Relaxed surfaces of Mg4TiN4 (P-1)

Miller indices refer to the conventional cell with roughly a = 5.5 Å, b = 5.5 Å, c = 8.3 Å, alpha = 70.7°, beta = 83.6°, gamma = 68.9°. A slab's termination, or an adsorbate's site, needn't be the most stable one. Unless it was free, the lattice is the bulk crystal's, which may come from another functional.

A (10-1) slab with CO added as an adsorbate (1 C, 48 Mg, 48 N, 1 O and 12 Ti atoms), relaxed in HSE06+D4 with the first 56 atoms held:
110
Lattice="4.6739 9.2232 0 -10.8865 0 0 0 0 26.8766" pbc="T T F"
Mg -3.861 6.728 6.252
Mg 1.582 6.728 6.252
N -4.718 8.539 6.457
N 0.725 8.539 6.457
Mg -10.014 1.212 6.635
Mg -4.571 1.212 6.635
N -4.678 4.917 6.666
N 0.765 4.917 6.666
Mg -6.587 5.422 7.099
Mg -1.143 5.422 7.099
Mg -7.608 0.093 7.207
Mg -2.164 0.093 7.207
N -2.101 7.265 7.188
N 3.342 7.265 7.188
N -8.479 2.072 7.554
N -3.035 2.072 7.554
Ti -5.938 8.103 7.846
Ti -0.495 8.103 7.846
Ti -3.756 3.871 7.933
Ti 1.687 3.871 7.933
N -5.811 0.683 8.297
N -0.367 0.683 8.297
Mg -6.747 2.589 8.697
Mg -1.304 2.589 8.697
N -7.645 4.696 8.757
N -2.202 4.696 8.757
Mg -3.065 6.696 9.049
Mg 2.379 6.696 9.049
N -5.138 7.098 9.261
N 0.305 7.098 9.261
Mg -9.484 1.527 9.426
Mg -4.04 1.527 9.426
N -4.833 3.498 9.501
N 0.61 3.498 9.501
Mg -5.904 5.272 9.812
Mg -0.461 5.272 9.812
Mg -6.483 0.201 10.335
Mg -1.04 0.201 10.335
N -7.533 1.983 10.621
N -2.09 1.983 10.621
Mg -8.33 3.957 10.712
Mg -2.887 3.957 10.712
N -2.669 7.631 10.869
N 2.774 7.631 10.869
Mg -4.723 8.005 11.115
Mg 0.721 8.005 11.115
N -10.193 0.779 11.363
N -4.75 0.779 11.363
Mg -5.643 2.902 11.373
Mg -0.199 2.902 11.373
N -6.607 4.836 11.767
N -1.163 4.836 11.767
Ti -8.629 1.59 12.15
Ti -3.186 1.59 12.15
Ti -7.277 6.626 12.226
Ti -1.834 6.626 12.226
N -3.848 3.371 12.595
N 1.585 3.36 12.62
Mg -4.82 5.308 12.955
Mg 0.627 5.286 13.012
N -5.728 7.45 12.994
N -0.273 7.433 12.989
Mg -5.734 0.208 13.231
Mg -0.297 0.232 13.257
N -7.789 0.588 13.486
N -2.343 0.592 13.485
Mg -7.596 4.266 13.638
Mg -2.131 4.259 13.629
N -2.953 6.235 13.693
N 2.514 6.219 13.724
Mg -3.986 8.027 13.988
Mg 1.482 7.997 13.993
Mg -4.557 2.947 14.519
Mg 0.912 2.943 14.612
N -5.592 4.732 14.829
N -0.239 4.682 14.869
Mg -6.432 6.701 14.9
Mg -0.939 6.72 14.882
N -5.293 1.113 15.071
N 0.094 1.155 15.14
Mg -7.337 1.517 15.278
Mg -1.972 1.526 15.293
N -8.196 3.523 15.576
N -2.84 3.549 15.61
Mg -3.765 5.681 15.571
Mg 1.675 5.584 15.81
N 0.823 7.545 15.966
N -4.669 7.583 16.001
Ti -6.662 4.37 16.36
Ti -1.38 4.475 16.392
Ti -4.5 0.058 16.45
Ti -9.942 0.15 16.497
N -2.045 6.196 16.648
N -7.369 6.142 16.752
Mg -2.815 8.119 17.047
N -8.269 0.884 17.129
N -2.938 0.931 17.126
Mg 2.613 8.084 17.067
Mg -3.931 2.767 17.21
Mg -8.762 2.794 17.422
N -5.879 3.226 17.641
O 0.488 5.125 17.719
Mg -0.393 6.883 17.662
Mg -5.862 7.027 17.659
N -1.008 8.79 17.836
N 4.396 8.898 17.861
N -0.834 3.321 18.027
Mg -6.489 1.345 18.086
Mg -1.263 1.355 18.147
C 0.371 3.813 18.068

A (010) slab (24 Mg, 24 N and 6 Ti atoms), relaxed in r2SCAN:
54
Lattice="5.4145 0 0 -0.9105 8.1561 0 0 0 28.6122" pbc="T T F"
Mg 1.56 7.715 7.535
N 4.326 3.206 7.984
N 0.733 6.01 8.041
Mg 5.115 1.411 8.117
Mg 2.427 2.852 8.458
N 3.257 7.851 8.633
N 1.548 0.993 8.896
Ti -0.093 4.543 8.872
Mg 2.433 5.85 9.341
Mg -0.341 7.185 9.426
N 1.432 3.894 9.941
Ti 3.1 0.44 10.042
N 4.275 5.391 10.356
Mg 0.591 2.129 10.794
N 3.962 1.774 11.045
N 1.615 7.061 10.986
Mg 3.197 3.675 11.061
Mg 0.693 5.26 11.584
Mg 3.356 6.296 12.138
Mg 0.863 7.89 12.748
N 0.955 1.614 12.775
N 2.461 4.486 12.82
Mg 4.319 1.282 13.069
N -0.223 6.16 13.378
Ti 1.836 2.95 13.79
N 2.59 7.591 13.898
Mg 4.35 4.302 14.214
Mg 1.651 5.649 14.398
N 3.41 2.361 14.714
Ti 4.165 7.001 14.822
N 0.809 3.792 15.234
Mg 2.592 0.514 15.543
N 0.541 0.181 15.837
N 3.539 5.466 15.792
Mg 5.137 2.062 15.864
Mg 2.644 3.656 16.474
Mg -0.107 4.692 17.028
N 2.949 0.022 17.567
N 4.385 2.891 17.626
Mg 2.803 6.277 17.551
Mg -0.005 7.823 17.818
N 1.725 4.561 18.256
Ti 3.811 1.356 18.57
N 4.569 6.058 18.671
Mg 0.927 2.767 19.187
Mg 3.567 4.102 19.272
N -0.052 0.803 19.716
Ti 0.678 5.409 19.741
N 2.743 2.101 19.98
Mg 3.573 7.1 20.154
Mg 1.795 0.385 20.495
N -0.148 3.942 20.571
N 1.675 6.746 20.628
Mg 4.441 2.236 21.078

A (111) slab (24 Mg, 24 N and 6 Ti atoms), relaxed in r2SCAN:
54
Lattice="6.1362 0 0 -1.4836 8.0723 0 0 0 27.5911" pbc="T T F"
Mg 2.324 2.455 7.442
N 3.69 3.807 7.832
Mg -0.907 5.224 8.283
Mg 2.45 5.379 8.458
N 1.133 1.533 8.652
N 0.771 6.553 8.653
N 3.893 6.807 8.782
Mg 2.308 8.068 8.927
Ti -0.65 7.799 9.167
Ti 3.867 3.288 9.727
Mg 0.823 2.95 10.132
N 3.933 1.484 10.282
N -0.757 4.312 10.32
N 2.407 4.404 10.411
Mg 0.734 5.778 10.748
Mg 4.018 5.882 10.853
N -0.625 7.532 11.113
Mg 2.417 0.871 11.625
Mg 5.416 0.886 11.634
N 0.845 2.307 12.141
Mg 2.292 3.968 12.49
Mg -0.594 4.031 12.584
N 3.927 0.27 12.978
N 3.913 5.424 12.973
N 0.898 5.504 12.969
Mg -0.653 6.885 13.13
Ti 2.416 6.545 13.547
Ti 0.848 2.028 14.044
Mg 3.917 1.688 14.461
N 0.821 0.232 14.613
N 2.365 3.069 14.622
N 5.487 3.15 14.618
Mg 3.857 4.543 15.007
Mg 0.971 4.605 15.102
N 2.418 6.266 15.45
Mg 0.847 7.703 15.966
Mg 3.983 7.688 15.957
N 3.889 1.041 16.478
Mg 5.382 2.692 16.738
Mg 2.53 2.796 16.843
N 0.856 4.169 17.18
N 4.02 4.262 17.271
N -0.669 7.09 17.31
Mg 2.441 5.623 17.459
Ti -0.603 5.286 17.864
Ti 3.914 0.774 18.424
Mg 0.956 0.506 18.664
N 5.507 1.767 18.809
N 2.492 2.021 18.938
N 2.131 7.041 18.94
Mg 0.813 3.195 19.133
Mg 4.171 3.35 19.309
N -0.427 4.767 19.759
Mg 0.939 6.118 20.15

A (101) slab (24 Mg, 24 N and 6 Ti atoms), relaxed in r2SCAN:
54
Lattice="5.4324 0 0 0.7662 9.2856 0 0 0 27.1461" pbc="T T F"
Mg 2.564 1.288 7.885
N 3.164 8.563 7.856
Mg 2.334 6.533 7.97
N 1.427 4.571 8.15
Mg 5.649 2.974 8.443
N 3.785 2.474 8.822
Mg 4.774 7.655 8.8
N 4.038 5.725 8.969
Ti 2.954 4.177 9.141
N 0.951 1.377 9.64
Ti 2.366 8.837 9.561
N 1.202 7.345 9.712
Mg 0.508 5.404 9.956
Mg 4.268 1.14 10.351
N 3.909 8.464 10.689
Mg 3.302 6.349 10.822
N 2.321 4.455 11.015
Mg 1.691 2.444 11.308
Mg 5.676 7.753 11.56
N 5.036 5.798 11.994
Mg 4.06 3.84 12.184
N 3.407 1.728 12.273
Mg 3.181 9.054 12.581
Mg 1.376 4.844 12.876
N 1.123 8.971 12.933
N 0.61 2.889 13.074
Ti 4.954 1.344 13.334
Ti 4.374 6.078 13.812
N 3.286 4.534 14.072
N 3.539 7.737 14.213
Mg 2.52 2.578 14.27
Mg 1.481 7.654 14.565
N 0.489 5.695 14.873
Mg 5.268 3.583 14.962
N 4.292 1.625 15.152
Mg 4.418 8.955 15.586
Mg 2.204 4.979 15.839
N 1.575 2.967 16.131
Mg 0.594 1.073 16.324
N 0.753 8.244 16.457
Mg 5.06 6.282 16.795
Mg 3.388 2.019 17.19
N 2.694 0.077 17.434
N 2.944 6.046 17.507
Ti 2.296 7.871 17.585
Ti 0.942 3.245 18.005
N 5.29 1.698 18.177
N 5.543 4.948 18.324
Mg 5.32 9.053 18.346
Mg 3.679 4.448 18.703
N 2.469 2.852 18.996
Mg 1.562 0.89 19.176
Mg 1.332 6.134 19.262
N 1.498 8.145 19.29

A (111) slab (24 Mg, 24 N and 6 Ti atoms), relaxed in r2SCAN:
54
Lattice="6.1362 0 0 -1.4836 8.0723 0 0 0 27.0597" pbc="T T F"
Ti 0.804 4.802 7.342
Mg 3.977 4.529 7.882
N -0.645 5.926 7.92
N 0.683 3.143 7.97
N 2.33 5.681 7.964
Mg 3.745 7.214 8.44
Mg 0.989 7.246 8.523
N 3.854 0.704 8.714
Mg 5.39 2.114 9.118
Mg 2.321 2.174 9.075
N 3.91 3.633 9.691
Mg -0.738 5.253 10.125
Mg 2.455 5.324 10.221
N 0.837 1.518 10.473
N 0.827 6.678 10.609
N 3.952 6.776 10.597
Mg 3.866 0.124 10.731
Ti -0.67 7.818 11.144
Ti 3.904 3.308 11.612
Mg 0.855 2.944 11.992
N 3.871 1.533 12.21
N -0.719 4.328 12.218
N 2.418 4.42 12.216
Mg 0.766 5.804 12.63
Mg 4.021 5.88 12.715
N -0.677 7.537 13.054
Mg 2.41 0.856 13.541
Mg 5.39 0.907 13.519
N 0.856 2.299 14.006
Mg 2.295 3.956 14.344
Mg -0.586 4.031 14.43
N 3.928 0.231 14.849
N 3.898 5.415 14.844
N 0.898 5.508 14.842
Mg -0.675 6.892 15.068
Ti 2.412 6.527 15.448
Ti 0.85 2.018 15.915
Mg 3.934 1.64 16.329
N 2.363 3.06 16.463
N 5.489 3.158 16.451
N 0.826 0.246 16.586
Mg 3.861 4.512 16.839
Mg 0.917 4.582 16.935
N 2.406 6.203 17.368
Mg 0.926 7.722 17.942
Mg 3.995 7.662 17.985
N 3.946 1.06 18.346
Mg 5.327 2.59 18.537
Mg 2.571 2.622 18.62
N 0.825 3.91 19.14
N 3.986 4.155 19.096
N -0.503 6.692 19.089
Mg 2.339 5.307 19.178
Ti -0.624 5.033 19.717

A (001) slab (32 Mg, 32 N and 8 Ti atoms), relaxed in r2SCAN:
72
Lattice="6.1362 0 0 -0.0316 8.9443 0 0 0 30.235" pbc="T T F"
Mg 5.227 3.395 7.333
Mg 5.626 7.857 7.349
N 5.275 1.041 7.496
N 5.583 5.527 7.548
Mg 0.724 0.862 8.956
Ti 4.13 1.47 9.043
N 4.062 3.31 8.993
Mg 3.989 5.323 8.976
N 0.678 7.787 9.007
Ti 0.586 5.956 9.09
N 2.277 5.543 10.135
N 2.427 1.138 10.172
N 5.401 1.155 10.407
N 5.448 5.671 10.53
Mg 2.222 7.937 10.504
Mg 2.487 3.337 10.562
Mg 5.374 3.458 10.646
Mg 5.476 7.869 10.742
Mg 0.764 1.191 11.821
Mg 3.762 5.647 11.806
Mg 3.973 1.122 11.882
Mg 0.943 5.547 11.87
N 0.82 3.365 12.081
N 3.821 7.889 12.072
N 3.924 3.415 12.176
N 0.858 7.961 12.181
Ti 5.44 3.148 13.344
Ti 2.349 7.646 13.326
Mg 2.358 3.632 13.518
Mg 5.399 8.125 13.541
N 5.422 1.263 13.615
N 2.341 5.728 13.572
N 5.458 4.19 14.915
N 2.386 8.658 14.916
Mg 0.894 1.159 15.099
Mg 3.875 1.201 15.136
Mg 3.942 5.639 15.103
Mg 0.796 5.665 15.132
N 2.352 2.647 15.319
N 5.416 7.115 15.32
N 5.483 1.098 16.62
Mg 5.475 3.18 16.694
N 2.396 5.576 16.663
Mg 2.379 7.673 16.717
Ti 2.388 3.659 16.909
Ti 5.434 8.157 16.891
N 3.879 3.344 18.054
N 0.814 7.89 18.059
N 0.917 3.416 18.163
N 3.918 7.94 18.154
Mg 0.796 1.239 18.353
Mg 4.005 1.17 18.414
Mg 0.976 5.658 18.429
Mg 3.795 5.758 18.365
Mg 5.398 3.436 19.492
Mg 5.5 7.846 19.589
Mg 2.516 3.368 19.731
N 5.426 5.634 19.705
Mg 2.251 7.968 19.673
N 5.504 1.206 19.828
N 2.342 1.223 20.063
N 2.46 5.762 20.1
Ti 4.151 5.349 21.145
Ti 0.639 0.89 21.192
N 4.06 3.518 21.228
N 0.676 7.994 21.242
Mg 4.045 1.499 21.279
Mg 0.748 5.982 21.258
N 5.631 1.32 22.739
N 5.291 5.778 22.687
Mg 5.248 3.448 22.886
Mg 5.647 7.91 22.902

A (10-1) slab (40 Mg, 40 N and 10 Ti atoms), relaxed in r2SCAN with the first 36 atoms held:
90
Lattice="5.4324 0 0 -0.7683 9.2074 0 0 0 35.3489" pbc="T T F"
Ti 3.615 6.603 13.461
N 1.577 3.37 13.857
Mg 0.623 5.293 14.234
N -0.265 7.415 14.228
Mg 5.115 0.211 14.497
N 3.061 0.607 14.752
Mg 3.303 4.241 14.891
N 2.529 6.223 14.989
Mg 1.464 8.003 15.252
Mg 0.9 2.926 15.848
N -0.165 4.706 16.111
Mg 4.493 6.688 16.209
N 0.071 1.115 16.348
Mg 3.449 1.511 16.603
N 2.628 3.514 16.872
Mg 1.74 5.636 16.866
N 0.786 7.559 17.243
Ti 4.181 4.326 17.639
Ti 0.9 0.128 17.71
N 3.526 6.103 18.106
N 2.453 0.94 18.477
Mg 2.572 8.025 18.482
Mg 1.631 2.943 18.745
N 5.01 3.339 19.001
Mg -0.181 6.974 19.14
N 4.477 8.955 19.238
Mg 4.181 1.528 19.501
Mg 2.848 5.658 20.097
N 1.784 7.439 20.36
Mg 1.778 0.213 20.458
N 2.02 3.847 20.597
Mg -0.034 4.243 20.852
N 4.577 6.246 21.121
Mg 3.689 8.369 21.115
N 3.503 1.084 21.492
Ti 0.697 7.058 21.888
Mg 1.573 6.716 7.476
N 0.717 8.528 7.677
Mg 0.864 1.217 7.858
N 0.759 4.904 7.89
Mg 4.286 5.411 8.326
Mg 3.268 0.095 8.431
N 3.329 7.253 8.415
N 2.401 2.07 8.78
Ti -0.497 8.091 9.07
Ti 1.681 3.865 9.162
N 5.063 0.683 9.526
Mg 4.129 2.585 9.928
N 3.233 4.689 9.988
Mg 2.374 6.686 10.281
N 0.302 7.088 10.485
Mg 1.397 1.522 10.656
N 0.607 3.491 10.733
Mg 4.972 5.262 11.042
Mg 4.386 0.197 11.562
N 3.336 1.977 11.847
Mg 2.545 3.95 11.94
N 2.765 7.613 12.107
Mg 0.713 7.992 12.34
N 0.676 0.778 12.596
Mg -0.207 2.889 12.606
N 4.273 4.814 12.999
Ti 2.24 1.592 13.381
Ti 2.841 2.862 21.968
N 0.039 8.847 22.35
Mg 5.288 1.565 22.743
N 4.404 3.676 22.753
Mg 3.599 5.67 23.009
N 1.547 6.049 23.242
Mg 2.536 0.504 23.409
N 1.744 2.477 23.502
Mg 0.694 4.257 23.787
Mg -0.659 8.399 24.307
N 4.473 0.963 24.616
Mg 3.683 2.932 24.693
N 4.01 6.574 24.864
Mg 1.939 6.975 25.068
Mg 0.952 1.869 25.421
N 1.08 8.972 25.361
N 0.018 3.771 25.823
Ti 3.4 0.589 26.187
Ti 4.809 5.57 26.279
N 2.679 2.384 26.569
Mg 1.813 4.359 26.918
N 0.983 6.408 26.934
Mg 0.026 8.25 27.023
Mg 4.216 3.237 27.491
N 3.553 8.758 27.459
N 3.595 5.134 27.672
Mg 2.739 6.946 27.873

A (1-12) slab (40 Mg, 40 N and 10 Ti atoms), relaxed in r2SCAN:
90
Lattice="8.9627 0 0 2.2291 10.9535 0 0 0 25.2545" pbc="T T F"
Mg 7.914 8.653 8.025
Ti 5.835 10.778 8.066
N 5.466 0.011 8.245
N 5.146 4.166 8.18
N 1.248 4.306 8.244
N 7.778 6.655 8.244
Mg 8.066 4.638 8.286
N 3.342 6.517 8.255
Mg 5.62 6.507 8.306
Mg 10.021 6.612 8.276
Mg 3.312 8.54 8.31
N 5.416 9.017 8.256
Ti 3.276 4.688 8.446
N 10.105 8.856 8.356
Mg 5.404 2.184 8.46
Mg 1.152 2.305 8.53
Mg 9.75 10.832 8.47
N 2.694 1.067 9.135
N 8.614 1.264 9.42
N 7.856 4.25 10.334
Ti 10.286 8.629 10.296
Mg 1.142 0.04 10.41
Mg 5.492 4.434 10.381
N 3.262 4.458 10.448
Mg 7.796 6.455 10.352
Mg 3.37 6.619 10.377
Mg 5.335 8.734 10.397
N 5.651 2.123 10.512
Mg 1.13 4.665 10.493
N 5.569 6.67 10.537
N 10.008 6.768 10.541
N 3.24 8.833 10.507
Mg 5.484 0.005 10.572
Mg 3.543 2.341 10.571
Ti 7.567 2.387 10.616
N 9.237 9.799 11.361
N 6.264 10.04 11.681
Mg 7.843 4.435 12.445
Ti 5.81 6.457 12.434
N 7.833 2.223 12.515
N 1.152 0.07 12.589
Mg 8.03 0.102 12.644
N 3.303 2.148 12.591
Mg 3.289 4.265 12.568
Mg 9.792 6.616 12.61
Mg 7.757 8.837 12.576
Mg 5.57 2.452 12.687
N 1.026 4.494 12.739
N 5.557 4.57 12.663
N 7.707 6.648 12.666
Mg 3.332 8.834 12.678
Ti 3.049 0.261 12.821
Mg 1.017 2.283 12.809
N 4.825 7.631 13.573
N 1.851 7.872 13.894
Ti 1.293 4.331 14.639
N 3.291 0.047 14.718
Mg 5.316 4.376 14.684
N 3.209 4.595 14.743
Mg 3.375 6.713 14.682
N 7.848 8.838 14.748
N 10.043 10.903 14.713
Mg 7.73 2.053 14.762
N 5.597 2.26 14.806
Mg 7.718 6.678 14.845
Mg 5.49 0.099 14.878
Mg 1.063 0.263 14.902
Mg 3.367 2.284 14.874
N 1.004 2.468 14.921
Mg 5.753 8.937 14.857
Ti 9.765 9.043 14.958
N 9.208 5.453 15.834
N 6.166 5.651 16.12
Mg 7.708 4.412 16.724
Ti 5.583 2.03 16.809
Mg 3.456 4.534 16.795
Mg 10.301 6.839 16.784
Mg 3.239 0.211 16.949
N 9.946 8.815 16.899
Mg 7.776 9.131 16.944
N 1.081 0.063 17.011
Mg 7.801 0.105 16.978
N 5.517 0.201 16.999
Mg 0.793 2.08 16.968
N 7.611 2.412 17.01
N 3.394 6.707 17.01
N 5.673 8.655 16.999
N 3.714 2.552 17.074
Ti 5.253 6.893 17.189
Mg 3.174 9.019 17.229

A (-113) slab (40 Mg, 40 N and 10 Ti atoms), relaxed in r2SCAN:
90
Lattice="8.9627 0 0 -2.3094 10.8785 0 0 0 25.3927" pbc="T T F"
Ti 7.487 5.688 8.107
Mg 5.404 7.776 8.117
N 6.009 1.304 8.189
N 0.999 9.899 8.194
Mg 3.027 0.969 8.325
N 0.903 1.273 8.301
N 5.642 5.444 8.29
N -1.135 7.469 8.306
Mg 1.087 7.923 8.288
Mg 3.192 9.977 8.261
N 3.275 7.586 8.376
Mg -1.182 9.755 8.367
N 5.575 9.79 8.409
Ti 7.879 0.807 8.501
Mg 0.975 3.263 8.548
Mg 5.716 3.278 8.512
Mg 3.591 5.6 8.484
N -0.516 4.514 9.209
N 2.532 4.197 9.444
Ti 3.045 7.838 10.304
Mg 1.041 9.888 10.281
N 7.861 1.135 10.419
Mg 1.095 0.93 10.483
Mg 5.612 1.034 10.473
N 3.326 1.22 10.469
Mg 1.08 5.452 10.473
N 1.155 7.579 10.507
Mg -0.924 7.66 10.457
Mg 5.471 9.881 10.541
Mg 7.594 3.203 10.62
N 5.492 3.377 10.571
Mg 5.604 5.503 10.608
N -1.15 9.695 10.647
N 3.257 9.722 10.573
Ti 3.578 3.11 10.685
N 4.089 6.68 11.407
N 7.054 6.393 11.735
Mg 7.84 1.124 12.493
Ti -1.435 9.927 12.523
N 3.283 3.327 12.551
N 1.099 0.981 12.719
Mg 3.298 1.217 12.663
Mg 5.642 3.092 12.729
N 7.84 3.328 12.674
Mg 3.116 5.395 12.734
N 1.009 5.464 12.653
Mg 1.072 7.635 12.701
Mg 5.558 7.552 12.692
N 5.621 9.724 12.74
Mg 3.515 9.793 12.659
N 5.657 0.982 12.842
Mg 1.1 3.186 12.9
Ti -0.897 5.261 12.869
N -0.424 8.795 13.658
N 2.541 8.508 13.986
Ti 5.362 1.2 14.708
N 7.781 5.493 14.746
N 3.447 0.932 14.821
Mg 1.346 1.107 14.773
N 3.373 5.465 14.82
Mg 1.026 9.685 14.785
N 5.613 3.09 14.924
Mg 3.328 3.276 14.919
Mg 7.845 3.38 14.91
Mg 1.159 5.307 14.851
Mg -1.408 7.528 14.935
N 5.476 7.609 14.885
Mg 5.55 9.736 14.919
N 1.079 3.174 14.973
Mg 5.589 5.299 15.112
Ti 3.586 7.35 15.089
N 6.408 0.113 15.948
N -1.816 10.674 16.184
Mg 7.964 1.047 16.845
Mg 3.224 1.032 16.881
Ti 1.061 3.503 16.892
Mg 3.039 9.588 16.909
Mg -1.15 5.433 17.026
N 1.055 5.398 16.984
N 3.355 7.602 17.017
N 8.037 3.036 17.092
Mg 5.913 3.341 17.068
Mg 3.439 5.211 17.131
Mg 5.544 7.265 17.104
N -1.197 7.719 17.087
N 0.988 9.744 17.102
N 2.931 3.005 17.204
N 5.631 5.289 17.199
Mg 1.226 7.412 17.276
Ti -0.856 9.5 17.286

A (111) slab (24 Mg, 24 N and 6 Ti atoms), relaxed in r2SCAN:
54
Lattice="6.1455 0 0 -1.4916 8.084 0 0 0 27.6177" pbc="T T F"
Mg 2.333 2.449 7.47
N 3.694 3.807 7.855
Mg -0.911 5.227 8.304
Mg 2.454 5.382 8.479
N 1.131 1.529 8.672
N 0.772 6.557 8.673
N 3.899 6.81 8.803
Mg 2.313 8.07 8.947
Ti -0.652 7.806 9.185
Ti 3.872 3.29 9.747
Mg 0.823 2.951 10.15
N 3.939 1.483 10.295
N -0.759 4.314 10.34
N 2.41 4.406 10.43
Mg 0.732 5.782 10.767
Mg 4.024 5.886 10.871
N -0.63 7.539 11.13
Mg 2.42 0.87 11.639
Mg 5.425 0.883 11.649
N 0.846 2.306 12.155
Mg 2.292 3.971 12.507
Mg -0.597 4.035 12.6
N 3.932 0.266 12.99
N 3.915 5.431 12.99
N 0.896 5.509 12.985
Mg -0.657 6.892 13.146
Ti 2.416 6.552 13.561
Ti 0.846 2.029 14.057
Mg 3.919 1.689 14.471
N 0.822 0.231 14.627
N 2.366 3.072 14.632
N 5.492 3.15 14.628
Mg 3.86 4.546 15.018
Mg 0.97 4.61 15.111
N 2.417 6.275 15.463
Mg 0.843 7.711 15.979
Mg 3.983 7.698 15.969
N 3.892 1.042 16.488
Mg 5.384 2.695 16.746
Mg 2.53 2.799 16.851
N 0.853 4.175 17.187
N 4.021 4.267 17.278
N -0.676 7.098 17.323
Mg 2.44 5.63 17.468
Ti -0.61 5.291 17.871
Ti 3.915 0.775 18.433
Mg 0.949 0.511 18.67
N 5.509 1.771 18.815
N 2.49 2.024 18.944
N 2.132 7.052 18.946
Mg 0.809 3.199 19.138
Mg 4.173 3.355 19.314
N -0.432 4.774 19.763
Mg 0.929 6.132 20.148

A (010) slab (24 Mg, 24 N and 6 Ti atoms), relaxed in r2SCAN:
54
Lattice="5.4242 0 0 -0.9175 8.167 0 0 0 28.6351" pbc="T T F"
Mg 1.556 7.728 7.552
N 4.331 3.212 8.004
Mg 5.123 1.416 8.137
N 0.73 6.021 8.057
Mg 2.431 2.856 8.475
N 3.255 7.866 8.648
N 1.549 0.995 8.914
Ti -0.095 4.551 8.887
Mg 2.433 5.861 9.355
Mg -0.35 7.196 9.436
N 1.432 3.902 9.954
Ti 3.105 0.442 10.058
N 4.281 5.4 10.369
Mg 0.591 2.134 10.808
N 1.619 7.072 11.002
N 3.969 1.779 11.058
Mg 3.202 3.682 11.073
Mg 0.693 5.271 11.597
Mg 3.36 6.305 12.152
N 0.959 1.617 12.788
N 2.465 4.493 12.832
Mg 0.863 7.902 12.763
Mg 4.329 1.285 13.081
N -0.224 6.171 13.391
Ti 1.841 2.956 13.801
N 2.594 7.602 13.912
Mg 4.358 4.311 14.226
Mg 1.654 5.657 14.409
N 3.418 2.366 14.723
Ti 4.171 7.013 14.834
N 0.812 3.797 15.244
Mg 2.6 0.517 15.554
N 0.546 0.184 15.847
N 3.547 5.475 15.803
Mg 5.149 2.066 15.872
Mg 2.652 3.663 16.483
Mg -0.105 4.697 17.038
N 2.96 0.022 17.577
N 4.393 2.896 17.633
Mg 2.81 6.286 17.562
Mg -0.004 7.834 17.827
N 1.731 4.568 18.266
Ti 3.825 1.359 18.577
N 4.579 6.066 18.681
Mg 0.938 2.772 19.199
Mg 3.579 4.107 19.28
N -0.044 0.806 19.721
Ti 0.682 5.418 19.748
N 2.756 2.103 19.987
Mg 3.581 7.113 20.16
Mg 1.806 0.386 20.498
N -0.143 3.947 20.578
N 1.68 6.757 20.631
Mg 4.456 2.24 21.083

A (102) slab (32 Mg, 32 N and 8 Ti atoms), relaxed in r2SCAN:
72
Lattice="5.443 0 0 -1.1914 12.8024 0 0 0 26.4185" pbc="T T F"
Mg 0.911 3.446 7.614
Mg 1.817 0.345 7.8
N 1.592 5.297 7.84
N 2.455 2.269 7.99
Ti 2.503 6.864 8.059
Mg 1.14 10.038 8.156
N 2.059 11.874 8.331
Mg 3.367 4.184 8.391
N -0.829 9.88 8.476
Mg 4.154 1.324 8.829
N 3.993 6.237 8.965
N 1.598 8.192 9.004
Ti 3.72 11.336 9.136
N 5.088 3.293 9.256
N 0.52 0.18 9.364
Mg -0.49 8.081 9.363
Mg 0.331 5.336 9.54
Mg 1.45 2.037 9.942
Mg 1.329 12.192 10.43
Mg 2.448 8.987 10.73
N 3.337 1.34 10.853
Mg 3.154 6.106 10.972
N 3.102 11.029 11.001
Ti 4.409 2.924 11.097
Mg 5.247 0.162 11.384
N 1.101 5.868 11.381
N 4.148 7.999 11.406
Mg -0.604 10.06 11.906
N 0.526 2.218 11.966
N 3.551 4.319 12.009
Ti 0.279 7.318 12.265
N 0.35 12.018 12.329
Mg 1.496 4.114 12.429
N 1.357 8.887 12.506
Mg 2.247 1.218 12.647
Mg 2.156 10.805 12.928
Mg 3.275 8.199 13.49
Mg 4.375 4.984 13.771
N 4.073 10.118 13.913
Mg 5.126 2.088 13.99
N -0.362 6.986 14.089
Ti -0.291 11.687 14.153
N 3.072 1.884 14.41
N 0.653 3.984 14.453
Mg 0.592 8.945 14.512
N 0.078 0.334 15.037
Mg 1.375 6.04 15.034
N 1.283 11.005 15.013
Ti 2.214 3.279 15.322
Mg 3.468 0.097 15.447
N 2.328 7.975 15.417
N 3.285 4.862 15.566
Mg 2.983 10.018 15.688
Mg 4.102 6.813 15.989
Mg -0.271 4.165 16.476
Mg 0.848 0.866 16.879
N 0.659 6.022 17.055
Mg 0.477 10.924 17.056
N 1.534 2.909 17.163
Ti 1.711 7.668 17.282
N 3.833 10.812 17.415
N 1.438 12.768 17.454
Mg 2.468 4.879 17.589
N 0.817 9.125 17.943
Mg 3.255 2.018 18.028
N 3.372 7.13 18.087
Mg 4.291 8.967 18.263
N 4.168 3.933 18.429
Ti 2.928 12.141 18.36
N 5.03 0.906 18.579
Mg 4.805 5.857 18.618
Mg 0.268 2.756 18.805
